Relaxed structures: I4/mmm Ba4As2O(001) on Pmc21 AlInN2(110) [wurtzite (10-10)]

4 cells of Ba4As2O(001) on 3 of AlInN2(110), with [010] along [001]; the film is strained by +4.5% and −3.1% in the plane and −0.2% along its normal. The learned potential PET-MAD placed the film on the substrate, for up to three pairs of terminations. DFT then relaxed up to 6 Å on each side of the interface, with the rest of the substrate held and the rest of the film rigid, and the same atoms of each slab alone.

The interface (42 Al, 24 As, 48 Ba, 42 In, 84 N and 12 O atoms), relaxed in r2SCAN+rVV10:
252
Lattice="5.3682 0 0 0 19.9028 0 0 0 57.6" pbc="T T F"
N 4.524 0.825 7.092
In 2.784 4.369 7.131
N 4.824 4.432 7.106
N 4.524 7.46 7.092
In 2.784 11.003 7.131
N 4.824 11.066 7.106
N 4.524 14.094 7.092
In 2.784 17.637 7.131
N 4.824 17.701 7.106
Al 2.799 0.988 7.402
Al 2.799 7.622 7.402
Al 2.799 14.256 7.402
N 1.851 6.121 7.831
N 1.851 12.756 7.831
N 1.851 19.39 7.831
In 5.324 2.567 7.892
Al 5.327 6.021 7.902
In 5.324 9.202 7.892
Al 5.327 12.655 7.902
In 5.324 15.836 7.892
Al 5.327 19.29 7.902
N 2.12 2.564 8.066
N 2.12 9.199 8.066
N 2.12 15.833 8.066
N 4.867 6.08 9.826
N 4.867 12.714 9.826
N 4.867 19.349 9.826
Al 2.7 2.615 9.938
In 2.69 5.978 9.892
Al 2.7 9.249 9.938
In 2.69 12.612 9.892
Al 2.7 15.883 9.938
In 2.69 19.247 9.892
N 4.568 2.471 9.951
N 4.568 9.105 9.951
N 4.568 15.74 9.951
N 1.886 1.12 10.725
N 1.886 7.754 10.725
N 1.886 14.388 10.725
Al 5.367 1.007 10.805
In 5.346 4.237 10.825
Al 5.367 7.642 10.805
In 5.346 10.871 10.825
Al 5.367 14.276 10.805
In 5.346 17.506 10.825
N 2.163 4.17 10.896
N 2.163 10.804 10.896
N 2.163 17.438 10.896
In 2.688 0.996 12.7
N 4.87 1.065 12.661
Al 2.695 4.236 12.745
In 2.688 7.631 12.7
N 4.87 7.7 12.661
Al 2.695 10.87 12.745
In 2.688 14.265 12.7
N 4.87 14.334 12.661
Al 2.695 17.504 12.745
N 4.572 4.103 12.82
N 4.572 10.738 12.82
N 4.572 17.372 12.82
N 1.888 2.763 13.585
N 1.888 9.397 13.585
N 1.888 16.031 13.585
Al 0.011 2.63 13.661
N 2.185 5.801 13.745
In 0.004 5.87 13.705
Al 0.011 9.264 13.661
N 2.185 12.435 13.745
In 0.004 12.504 13.705
Al 0.011 15.899 13.661
In 0.004 19.138 13.705
N 2.185 19.069 13.745
N 4.87 2.695 15.517
N 4.87 9.329 15.517
N 4.87 15.963 15.517
In 2.688 2.626 15.556
Al 2.695 5.865 15.601
In 2.688 9.26 15.556
Al 2.695 12.5 15.601
In 2.688 15.894 15.556
Al 2.695 19.134 15.601
N 4.572 5.733 15.676
N 4.572 12.367 15.676
N 4.572 19.001 15.676
N 1.888 4.392 16.441
N 1.888 11.026 16.441
N 1.888 17.661 16.441
Al 0.011 4.26 16.517
Al 0.011 10.894 16.517
Al 0.011 17.528 16.517
N 2.185 0.796 16.601
In 0.004 0.865 16.561
N 2.185 7.43 16.601
In 0.004 7.499 16.561
In 0.004 14.133 16.561
N 2.185 14.065 16.601
In 2.688 4.255 18.412
N 4.87 4.324 18.373
In 2.688 10.89 18.412
N 4.87 10.959 18.373
In 2.688 17.524 18.412
N 4.87 17.593 18.373
N 4.572 0.728 18.532
Al 2.695 0.861 18.456
N 4.572 7.362 18.532
Al 2.695 7.495 18.456
N 4.572 13.997 18.532
Al 2.695 14.129 18.456
N 1.888 6.022 19.297
N 1.888 12.656 19.297
N 1.888 19.29 19.297
In 0.004 2.495 19.417
Al 0.011 5.889 19.373
In 0.004 9.129 19.417
Al 0.011 12.524 19.373
In 0.004 15.763 19.417
Al 0.011 19.158 19.373
N 2.185 2.426 19.456
N 2.185 9.06 19.456
N 2.185 15.694 19.456
N 4.854 5.99 21.232
N 4.861 12.567 21.226
In 2.681 19.147 21.25
N 4.859 19.19 21.232
Al 2.691 2.491 21.301
In 2.672 5.896 21.276
Al 2.697 9.126 21.294
In 2.675 12.528 21.287
Al 2.693 15.744 21.298
N 4.575 2.36 21.398
N 4.583 9.017 21.437
N 4.578 15.659 21.393
N 1.876 1.015 22.122
N 1.881 7.667 22.14
Al 0.006 0.846 22.18
In 0 4.176 22.218
Al 0.011 14.145 22.181
N 1.886 14.296 22.157
N 2.173 17.32 22.248
N 2.174 4.047 22.278
Al 0.012 7.53 22.28
N 2.179 10.665 22.272
In 5.36 17.398 22.349
In 5.363 10.791 22.368
N 4.809 14.205 23.984
In 2.663 0.817 24.086
N 4.84 0.881 24.053
In 2.682 7.583 24.097
Al 2.659 10.719 24.109
Al 2.643 17.392 24.075
N 4.55 3.998 24.215
Al 2.662 4.137 24.158
N 4.878 7.559 24.196
In 2.648 14.18 24.193
N 4.559 10.683 24.424
N 4.526 17.261 24.406
Al 0.107 2.5 24.653
Al 0.04 15.685 24.939
N 1.874 2.624 24.989
N 2.157 5.715 25.027
N 2.085 12.288 24.955
N 1.838 15.974 24.992
Al 0.079 9.154 25.145
N 1.934 9.305 25.136
N 2.144 18.914 25.055
In 0.01 5.657 25.308
In 5.354 12.561 25.258
In 0.013 19.061 25.338
Ba 2.566 17.13 27.124
Ba 2.551 11.189 27.15
Ba 2.513 1.894 27.291
Ba 2.5 6.987 27.254
As 5.014 14.287 27.502
As 5.097 4.506 27.842
As 5.141 9.186 27.861
As 5.139 19.403 27.978
Ba 2.381 14.297 29.755
Ba 2.41 4.42 30.121
Ba 2.404 9.36 30.246
Ba 5.107 11.873 30.241
Ba 2.424 19.287 30.228
Ba 5.119 1.949 30.272
Ba 5.117 6.885 30.297
Ba 5.114 16.746 30.279
O 2.442 1.91 30.418
O 2.446 11.874 30.414
O 2.448 16.758 30.373
O 2.452 6.875 30.509
As 5.123 4.383 32.491
As 5.123 9.359 32.491
As 5.123 14.335 32.491
As 5.123 19.311 32.491
Ba 2.439 1.896 33.168
Ba 2.439 6.871 33.168
Ba 2.439 11.847 33.168
Ba 2.439 16.823 33.168
Ba 5.123 4.383 35.744
Ba 5.123 9.359 35.744
Ba 5.123 14.335 35.744
Ba 5.123 19.311 35.744
As 2.439 1.896 36.421
As 2.439 6.871 36.421
As 2.439 11.847 36.421
As 2.439 16.823 36.421
Ba 5.123 1.896 38.757
Ba 2.439 4.383 38.757
O 5.123 4.383 38.757
Ba 5.123 6.871 38.757
Ba 2.439 9.359 38.757
O 5.123 9.359 38.757
Ba 5.123 11.847 38.757
Ba 2.439 14.335 38.757
O 5.123 14.335 38.757
Ba 5.123 16.823 38.757
Ba 2.439 19.311 38.757
O 5.123 19.311 38.757
As 2.439 1.896 41.094
As 2.439 6.871 41.094
As 2.439 11.847 41.094
As 2.439 16.823 41.094
Ba 5.123 4.383 41.771
Ba 5.123 9.359 41.771
Ba 5.123 14.335 41.771
Ba 5.123 19.311 41.771
Ba 2.439 1.896 44.347
Ba 2.439 6.871 44.347
Ba 2.439 11.847 44.347
Ba 2.439 16.823 44.347
As 5.123 4.383 45.024
As 5.123 9.359 45.024
As 5.123 14.335 45.024
As 5.123 19.311 45.024
Ba 2.442 4.385 47.421
Ba 2.442 9.361 47.421
Ba 2.442 14.337 47.421
Ba 2.442 19.312 47.421
Ba 5.126 1.896 47.6
Ba 5.126 6.871 47.6
Ba 5.126 11.847 47.6
Ba 5.126 16.823 47.6
O 2.443 1.898 47.936
O 2.443 6.874 47.936
O 2.443 11.849 47.936
O 2.443 16.825 47.936
As 5.122 4.379 49.768
As 5.122 9.355 49.768
As 5.122 14.33 49.768
As 5.122 19.306 49.768
Ba 2.443 1.91 50.483
Ba 2.443 6.885 50.483
Ba 2.443 11.861 50.483
Ba 2.443 16.837 50.483

The strained slab of I4/mmm Ba4As2O(001) alone (24 As, 48 Ba and 12 O atoms), relaxed in r2SCAN+rVV10:
84
Lattice="5.3682 0 0 0 19.9028 0 0 0 38.4" pbc="T T F"
Ba 2.443 1.903 7.532
Ba 2.442 6.879 7.531
Ba 2.442 11.846 7.531
Ba 2.44 16.822 7.532
As 5.117 4.38 8.194
As 5.117 9.356 8.193
As 5.116 14.332 8.194
As 5.117 19.307 8.196
O 2.437 1.897 10.072
O 2.437 6.873 10.071
O 2.437 11.844 10.071
O 2.437 16.82 10.072
Ba 5.122 1.893 10.365
Ba 5.122 6.869 10.36
Ba 5.122 11.845 10.36
Ba 5.121 16.82 10.365
Ba 2.435 4.384 10.546
Ba 2.436 14.332 10.547
Ba 2.435 19.309 10.541
Ba 2.436 9.358 10.553
As 5.121 4.38 12.929
As 5.121 9.356 12.929
As 5.121 14.332 12.929
As 5.121 19.307 12.929
Ba 2.437 1.892 13.606
Ba 2.437 6.868 13.606
Ba 2.437 11.844 13.606
Ba 2.437 16.819 13.606
Ba 5.121 4.38 16.182
Ba 5.121 9.356 16.182
Ba 5.121 14.332 16.182
Ba 5.121 19.307 16.182
As 2.437 1.892 16.859
As 2.437 6.868 16.859
As 2.437 11.844 16.859
As 2.437 16.819 16.859
Ba 5.121 1.892 19.195
Ba 2.437 4.38 19.195
O 5.121 4.38 19.195
Ba 5.121 6.868 19.195
Ba 2.437 9.356 19.195
O 5.121 9.356 19.195
Ba 5.121 11.844 19.195
Ba 2.437 14.332 19.195
O 5.121 14.332 19.195
Ba 5.121 16.819 19.195
Ba 2.437 19.307 19.195
O 5.121 19.307 19.195
As 2.437 1.892 21.531
As 2.437 6.868 21.531
As 2.437 11.844 21.531
As 2.437 16.819 21.531
Ba 5.121 4.38 22.208
Ba 5.121 9.356 22.208
Ba 5.121 14.332 22.208
Ba 5.121 19.307 22.208
Ba 2.437 1.892 24.785
Ba 2.437 6.868 24.785
Ba 2.437 11.844 24.785
Ba 2.437 16.819 24.785
As 5.121 4.38 25.462
As 5.121 9.356 25.462
As 5.121 14.332 25.462
As 5.121 19.307 25.462
Ba 2.44 4.382 27.859
Ba 2.44 9.358 27.859
Ba 2.44 14.333 27.859
Ba 2.44 19.309 27.859
Ba 5.124 1.892 28.038
Ba 5.124 6.868 28.038
Ba 5.124 11.844 28.038
Ba 5.124 16.819 28.038
O 2.44 1.895 28.374
O 2.44 6.87 28.374
O 2.44 11.846 28.374
O 2.44 16.822 28.374
As 5.12 4.375 30.206
As 5.12 9.351 30.206
As 5.12 14.327 30.206
As 5.12 19.303 30.206
Ba 2.44 1.906 30.921
Ba 2.44 6.882 30.921
Ba 2.44 11.858 30.921
Ba 2.44 16.833 30.921
